Relaxed structures from a DFT study of IrH(CO)2 adsorbed on Ir(111)

They can include metastable forms and reference structures, such as a clean host or a free molecule. Learned potentials proposed many of the starting structures, and made any amorphous part.

A slab (C2HIr97O2), relaxed in rev-vdW-DF2 with the first 64 atoms held:
102
Lattice="10.9144 0 0 -5.4572 9.4522 0 0 0 30" pbc="T T F"
Ir 1.364 0.788 6
Ir 4.093 0.788 6
Ir 6.822 0.788 6
Ir 9.55 0.788 6
Ir 0 3.151 6
Ir 2.729 3.151 6
Ir 5.457 3.151 6
Ir 8.186 3.151 6
Ir -1.364 5.514 6
Ir 1.364 5.514 6
Ir 4.093 5.514 6
Ir 6.822 5.514 6
Ir -2.729 7.877 6
Ir 0 7.877 6
Ir 2.729 7.877 6
Ir 5.457 7.877 6
Ir 0 0 8.228
Ir 2.729 0 8.228
Ir 5.457 0 8.228
Ir 8.186 0 8.228
Ir -1.364 2.363 8.228
Ir 1.364 2.363 8.228
Ir 4.093 2.363 8.228
Ir 6.822 2.363 8.228
Ir -2.729 4.726 8.228
Ir 0 4.726 8.228
Ir 2.729 4.726 8.228
Ir 5.457 4.726 8.228
Ir -4.093 7.089 8.228
Ir -1.364 7.089 8.228
Ir 1.364 7.089 8.228
Ir 4.093 7.089 8.228
Ir 0 1.575 10.456
Ir 2.729 1.575 10.456
Ir 5.457 1.575 10.456
Ir 8.186 1.575 10.456
Ir -1.364 3.938 10.456
Ir 1.364 3.938 10.456
Ir 4.093 3.938 10.456
Ir 6.822 3.938 10.456
Ir -2.729 6.301 10.456
Ir 0 6.301 10.456
Ir 2.729 6.301 10.456
Ir 5.457 6.301 10.456
Ir -4.093 8.665 10.456
Ir -1.364 8.665 10.456
Ir 1.364 8.665 10.456
Ir 4.093 8.665 10.456
Ir 1.364 0.788 12.684
Ir 4.093 0.788 12.684
Ir 6.822 0.788 12.684
Ir 9.55 0.788 12.684
Ir 0 3.151 12.684
Ir 2.729 3.151 12.684
Ir 5.457 3.151 12.684
Ir 8.186 3.151 12.684
Ir -1.364 5.514 12.684
Ir 1.364 5.514 12.684
Ir 4.093 5.514 12.684
Ir 6.822 5.514 12.684
Ir -2.729 7.877 12.684
Ir 0 7.877 12.684
Ir 2.729 7.877 12.684
Ir 5.457 7.877 12.684
Ir 0.008 0 14.898
Ir 2.74 0.008 14.903
Ir 5.461 0.009 14.91
Ir -1.359 2.361 14.903
Ir 1.378 2.366 14.901
Ir 4.09 2.359 14.909
Ir 6.811 2.358 14.915
Ir 0.011 4.721 14.904
Ir 2.742 4.716 14.917
Ir 5.448 4.713 14.922
Ir 8.182 4.72 14.897
Ir -4.091 7.087 14.904
Ir -1.36 7.094 14.895
Ir 1.371 7.085 14.905
Ir 4.099 7.083 14.897
Ir 2.736 9.451 14.898
Ir 5.513 1.545 17.108
Ir 0.014 1.566 17.081
Ir 2.701 1.55 17.139
Ir 8.213 1.57 17.083
Ir -1.354 3.936 17.082
Ir 1.349 3.941 17.08
Ir 6.864 3.941 17.078
Ir -2.714 6.295 17.081
Ir 0.008 6.297 17.083
Ir 2.735 6.319 17.079
Ir 5.481 6.315 17.081
Ir -1.349 8.636 17.073
Ir -4.08 8.659 17.083
Ir 1.383 8.653 17.081
Ir 4.11 8.66 17.082
Ir 4.104 3.971 17.173
H 4.004 4.091 18.844
Ir 4.142 2.234 19.274
C 3.809 0.637 20.178
C 5.328 2.855 20.593
O -1.859 9.111 20.752
O 6.093 3.21 21.38

A slab (C2HIr97O2), relaxed in rev-vdW-DF2 with the first 64 atoms held:
102
Lattice="10.9144 0 0 -5.4572 9.4522 0 0 0 30" pbc="T T F"
Ir 1.364 0.788 6
Ir 4.093 0.788 6
Ir 6.822 0.788 6
Ir 9.55 0.788 6
Ir 0 3.151 6
Ir 2.729 3.151 6
Ir 5.457 3.151 6
Ir 8.186 3.151 6
Ir -1.364 5.514 6
Ir 1.364 5.514 6
Ir 4.093 5.514 6
Ir 6.822 5.514 6
Ir -2.729 7.877 6
Ir 0 7.877 6
Ir 2.729 7.877 6
Ir 5.457 7.877 6
Ir 0 0 8.228
Ir 2.729 0 8.228
Ir 5.457 0 8.228
Ir 8.186 0 8.228
Ir -1.364 2.363 8.228
Ir 1.364 2.363 8.228
Ir 4.093 2.363 8.228
Ir 6.822 2.363 8.228
Ir -2.729 4.726 8.228
Ir 0 4.726 8.228
Ir 2.729 4.726 8.228
Ir 5.457 4.726 8.228
Ir -4.093 7.089 8.228
Ir -1.364 7.089 8.228
Ir 1.364 7.089 8.228
Ir 4.093 7.089 8.228
Ir 0 1.575 10.456
Ir 2.729 1.575 10.456
Ir 5.457 1.575 10.456
Ir 8.186 1.575 10.456
Ir -1.364 3.938 10.456
Ir 1.364 3.938 10.456
Ir 4.093 3.938 10.456
Ir 6.822 3.938 10.456
Ir -2.729 6.301 10.456
Ir 0 6.301 10.456
Ir 2.729 6.301 10.456
Ir 5.457 6.301 10.456
Ir -4.093 8.665 10.456
Ir -1.364 8.665 10.456
Ir 1.364 8.665 10.456
Ir 4.093 8.665 10.456
Ir 1.364 0.788 12.684
Ir 4.093 0.788 12.684
Ir 6.822 0.788 12.684
Ir 9.55 0.788 12.684
Ir 0 3.151 12.684
Ir 2.729 3.151 12.684
Ir 5.457 3.151 12.684
Ir 8.186 3.151 12.684
Ir -1.364 5.514 12.684
Ir 1.364 5.514 12.684
Ir 4.093 5.514 12.684
Ir 6.822 5.514 12.684
Ir -2.729 7.877 12.684
Ir 0 7.877 12.684
Ir 2.729 7.877 12.684
Ir 5.457 7.877 12.684
Ir -1.358 2.357 14.897
Ir 1.365 2.36 14.904
Ir 4.097 2.368 14.895
Ir 6.828 2.359 14.905
Ir -2.722 4.725 14.898
Ir 0.007 4.726 14.898
Ir 2.74 4.734 14.903
Ir 5.461 4.735 14.91
Ir -1.359 7.087 14.903
Ir 1.377 7.092 14.901
Ir 4.09 7.085 14.909
Ir 6.811 7.084 14.915
Ir -2.733 9.446 14.897
Ir 0.011 9.447 14.904
Ir 2.742 9.442 14.917
Ir 5.447 9.439 14.922
Ir 0.023 1.588 17.081
Ir 2.742 1.569 17.081
Ir 5.465 1.571 17.083
Ir 8.191 1.593 17.079
Ir -1.348 3.934 17.082
Ir 1.377 3.932 17.083
Ir 4.108 3.91 17.073
Ir 6.84 3.926 17.081
Ir -2.703 6.296 17.082
Ir 0.013 6.292 17.08
Ir 2.7 6.276 17.138
Ir 5.513 6.271 17.108
Ir -4.051 8.667 17.078
Ir -1.354 8.662 17.082
Ir 1.349 8.667 17.08
Ir 4.104 8.696 17.173
H 4.005 8.815 18.844
Ir 4.138 6.957 19.274
C 3.808 5.356 20.172
C 5.314 7.577 20.604
O 3.599 4.375 20.741
O 6.069 7.93 21.4

A slab (C2HIr97O2), relaxed in rev-vdW-DF2 with the first 64 atoms held:
102
Lattice="10.9144 0 0 -5.4572 9.4522 0 0 0 30" pbc="T T F"
Ir 1.364 0.788 6
Ir 4.093 0.788 6
Ir 6.822 0.788 6
Ir 9.55 0.788 6
Ir 0 3.151 6
Ir 2.729 3.151 6
Ir 5.457 3.151 6
Ir 8.186 3.151 6
Ir -1.364 5.514 6
Ir 1.364 5.514 6
Ir 4.093 5.514 6
Ir 6.822 5.514 6
Ir -2.729 7.877 6
Ir 0 7.877 6
Ir 2.729 7.877 6
Ir 5.457 7.877 6
Ir 0 0 8.228
Ir 2.729 0 8.228
Ir 5.457 0 8.228
Ir 8.186 0 8.228
Ir -1.364 2.363 8.228
Ir 1.364 2.363 8.228
Ir 4.093 2.363 8.228
Ir 6.822 2.363 8.228
Ir -2.729 4.726 8.228
Ir 0 4.726 8.228
Ir 2.729 4.726 8.228
Ir 5.457 4.726 8.228
Ir -4.093 7.089 8.228
Ir -1.364 7.089 8.228
Ir 1.364 7.089 8.228
Ir 4.093 7.089 8.228
Ir 0 1.575 10.456
Ir 2.729 1.575 10.456
Ir 5.457 1.575 10.456
Ir 8.186 1.575 10.456
Ir -1.364 3.938 10.456
Ir 1.364 3.938 10.456
Ir 4.093 3.938 10.456
Ir 6.822 3.938 10.456
Ir -2.729 6.301 10.456
Ir 0 6.301 10.456
Ir 2.729 6.301 10.456
Ir 5.457 6.301 10.456
Ir -4.093 8.665 10.456
Ir -1.364 8.665 10.456
Ir 1.364 8.665 10.456
Ir 4.093 8.665 10.456
Ir 1.364 0.788 12.684
Ir 4.093 0.788 12.684
Ir 6.822 0.788 12.684
Ir 9.55 0.788 12.684
Ir 0 3.151 12.684
Ir 2.729 3.151 12.684
Ir 5.457 3.151 12.684
Ir 8.186 3.151 12.684
Ir -1.364 5.514 12.684
Ir 1.364 5.514 12.684
Ir 4.093 5.514 12.684
Ir 6.822 5.514 12.684
Ir -2.729 7.877 12.684
Ir 0 7.877 12.684
Ir 2.729 7.877 12.684
Ir 5.457 7.877 12.684
Ir 8.19 0.01 14.9
Ir -1.364 2.375 14.913
Ir 1.371 2.361 14.896
Ir 4.1 2.362 14.895
Ir 6.833 2.374 14.907
Ir -2.73 4.728 14.911
Ir -0.012 4.725 14.908
Ir 2.732 4.725 14.898
Ir 5.468 4.735 14.89
Ir -4.073 7.075 14.924
Ir -1.381 7.074 14.926
Ir 1.358 7.083 14.897
Ir 4.101 7.088 14.9
Ir -5.452 9.447 14.903
Ir -2.722 9.442 14.896
Ir 0.001 9.448 14.904
Ir 0.024 1.557 17.08
Ir 2.744 1.57 17.078
Ir 5.465 1.564 17.085
Ir 8.197 1.556 17.089
Ir -1.288 3.899 17.09
Ir 1.393 3.934 17.078
Ir 4.1 3.929 17.076
Ir 6.758 3.902 17.123
Ir 0.047 6.305 17.077
Ir 2.74 6.298 17.079
Ir 5.435 6.301 17.074
Ir -4.088 8.682 17.079
Ir -1.347 8.677 17.078
Ir 1.378 8.658 17.08
Ir 4.1 8.659 17.083
Ir -2.719 6.329 17.298
Ir 8.333 4.342 19.23
C -2.876 6.42 19.261
H 7.76 3.015 19.93
O -3.103 7.12 20.182
C -1.329 4.309 20.61
O -0.504 4.239 21.414

A slab (C2HIr97O2), relaxed in rev-vdW-DF2 with the first 64 atoms held:
102
Lattice="10.9144 0 0 -5.4572 9.4522 0 0 0 30" pbc="T T F"
Ir 1.364 0.788 6
Ir 4.093 0.788 6
Ir 6.822 0.788 6
Ir 9.55 0.788 6
Ir 0 3.151 6
Ir 2.729 3.151 6
Ir 5.457 3.151 6
Ir 8.186 3.151 6
Ir -1.364 5.514 6
Ir 1.364 5.514 6
Ir 4.093 5.514 6
Ir 6.822 5.514 6
Ir -2.729 7.877 6
Ir 0 7.877 6
Ir 2.729 7.877 6
Ir 5.457 7.877 6
Ir 0 0 8.228
Ir 2.729 0 8.228
Ir 5.457 0 8.228
Ir 8.186 0 8.228
Ir -1.364 2.363 8.228
Ir 1.364 2.363 8.228
Ir 4.093 2.363 8.228
Ir 6.822 2.363 8.228
Ir -2.729 4.726 8.228
Ir 0 4.726 8.228
Ir 2.729 4.726 8.228
Ir 5.457 4.726 8.228
Ir -4.093 7.089 8.228
Ir -1.364 7.089 8.228
Ir 1.364 7.089 8.228
Ir 4.093 7.089 8.228
Ir 0 1.575 10.456
Ir 2.729 1.575 10.456
Ir 5.457 1.575 10.456
Ir 8.186 1.575 10.456
Ir -1.364 3.938 10.456
Ir 1.364 3.938 10.456
Ir 4.093 3.938 10.456
Ir 6.822 3.938 10.456
Ir -2.729 6.301 10.456
Ir 0 6.301 10.456
Ir 2.729 6.301 10.456
Ir 5.457 6.301 10.456
Ir -4.093 8.665 10.456
Ir -1.364 8.665 10.456
Ir 1.364 8.665 10.456
Ir 4.093 8.665 10.456
Ir 1.364 0.788 12.684
Ir 4.093 0.788 12.684
Ir 6.822 0.788 12.684
Ir 9.55 0.788 12.684
Ir 0 3.151 12.684
Ir 2.729 3.151 12.684
Ir 5.457 3.151 12.684
Ir 8.186 3.151 12.684
Ir -1.364 5.514 12.684
Ir 1.364 5.514 12.684
Ir 4.093 5.514 12.684
Ir 6.822 5.514 12.684
Ir -2.729 7.877 12.684
Ir 0 7.877 12.684
Ir 2.729 7.877 12.684
Ir 5.457 7.877 12.684
Ir 0.003 -0.001 14.901
Ir -1.358 2.368 14.906
Ir 1.364 2.366 14.903
Ir 4.097 2.358 14.898
Ir 6.831 2.362 14.9
Ir -2.716 4.724 14.916
Ir -0.003 4.73 14.931
Ir 2.726 4.721 14.902
Ir 5.466 4.722 14.901
Ir -4.076 7.078 14.916
Ir -1.354 7.077 14.912
Ir 1.373 7.085 14.881
Ir 4.097 7.083 14.9
Ir -2.723 9.447 14.9
Ir 0.005 9.444 14.898
Ir 2.734 9.45 14.904
Ir 0.019 1.547 17.076
Ir 2.742 1.565 17.084
Ir 5.47 1.564 17.082
Ir 8.188 1.552 17.078
Ir 1.411 3.919 17.091
Ir 4.107 3.928 17.081
Ir 6.806 3.916 17.08
Ir -2.747 6.314 17.117
Ir 0.025 6.299 17.142
Ir 2.733 6.294 17.077
Ir 5.456 6.293 17.081
Ir 1.372 8.649 17.079
Ir -4.086 8.658 17.08
Ir -1.353 8.679 17.077
Ir 4.101 8.653 17.081
Ir -1.349 3.905 17.172
H -1.21 3.772 18.85
Ir -1.378 5.601 19.294
C -1.043 7.198 20.201
C -2.598 4.989 20.587
O -0.83 8.177 20.773
O 7.527 4.638 21.35

A slab (C2HIr97O2), relaxed in rev-vdW-DF2 with the first 64 atoms held:
102
Lattice="10.9144 0 0 -5.4572 9.4522 0 0 0 30" pbc="T T F"
Ir 1.364 0.788 6
Ir 4.093 0.788 6
Ir 6.822 0.788 6
Ir 9.55 0.788 6
Ir 0 3.151 6
Ir 2.729 3.151 6
Ir 5.457 3.151 6
Ir 8.186 3.151 6
Ir -1.364 5.514 6
Ir 1.364 5.514 6
Ir 4.093 5.514 6
Ir 6.822 5.514 6
Ir -2.729 7.877 6
Ir 0 7.877 6
Ir 2.729 7.877 6
Ir 5.457 7.877 6
Ir 0 0 8.228
Ir 2.729 0 8.228
Ir 5.457 0 8.228
Ir 8.186 0 8.228
Ir -1.364 2.363 8.228
Ir 1.364 2.363 8.228
Ir 4.093 2.363 8.228
Ir 6.822 2.363 8.228
Ir -2.729 4.726 8.228
Ir 0 4.726 8.228
Ir 2.729 4.726 8.228
Ir 5.457 4.726 8.228
Ir -4.093 7.089 8.228
Ir -1.364 7.089 8.228
Ir 1.364 7.089 8.228
Ir 4.093 7.089 8.228
Ir 0 1.575 10.456
Ir 2.729 1.575 10.456
Ir 5.457 1.575 10.456
Ir 8.186 1.575 10.456
Ir -1.364 3.938 10.456
Ir 1.364 3.938 10.456
Ir 4.093 3.938 10.456
Ir 6.822 3.938 10.456
Ir -2.729 6.301 10.456
Ir 0 6.301 10.456
Ir 2.729 6.301 10.456
Ir 5.457 6.301 10.456
Ir -4.093 8.665 10.456
Ir -1.364 8.665 10.456
Ir 1.364 8.665 10.456
Ir 4.093 8.665 10.456
Ir 1.364 0.788 12.684
Ir 4.093 0.788 12.684
Ir 6.822 0.788 12.684
Ir 9.55 0.788 12.684
Ir 0 3.151 12.684
Ir 2.729 3.151 12.684
Ir 5.457 3.151 12.684
Ir 8.186 3.151 12.684
Ir -1.364 5.514 12.684
Ir 1.364 5.514 12.684
Ir 4.093 5.514 12.684
Ir 6.822 5.514 12.684
Ir -2.729 7.877 12.684
Ir 0 7.877 12.684
Ir 2.729 7.877 12.684
Ir 5.457 7.877 12.684
Ir 2.736 -0.001 14.902
Ir 6.829 2.35 14.905
Ir 9.539 2.347 14.92
Ir 1.356 2.354 14.898
Ir 4.101 2.357 14.903
Ir -2.724 4.72 14.893
Ir 0.003 4.725 14.904
Ir 2.731 4.734 14.894
Ir 5.461 4.722 14.899
Ir -4.088 7.088 14.895
Ir -1.353 7.091 14.894
Ir 1.37 7.111 14.916
Ir 4.087 7.101 14.905
Ir 0.019 9.447 14.913
Ir 2.729 9.448 14.922
Ir 5.445 9.449 14.915
Ir 0.036 1.576 17.091
Ir 2.736 1.576 17.081
Ir 5.441 1.587 17.073
Ir 1.377 3.932 17.079
Ir 4.097 3.934 17.078
Ir -1.343 3.956 17.08
Ir 6.821 3.959 17.073
Ir -2.715 6.296 17.076
Ir -0.001 6.287 17.076
Ir 2.744 6.264 17.071
Ir 5.472 6.286 17.076
Ir 4.167 8.617 17.1
Ir -4.062 8.657 17.08
Ir -1.367 8.654 17.078
Ir 8.182 1.641 17.164
Ir 1.336 8.648 17.255
H 8.237 1.793 18.838
C 1.426 8.524 19.279
Ir 3.205 9.446 19.283
O 0.736 8.124 20.154
C 4.061 8.488 20.623
O 4.622 7.872 21.425
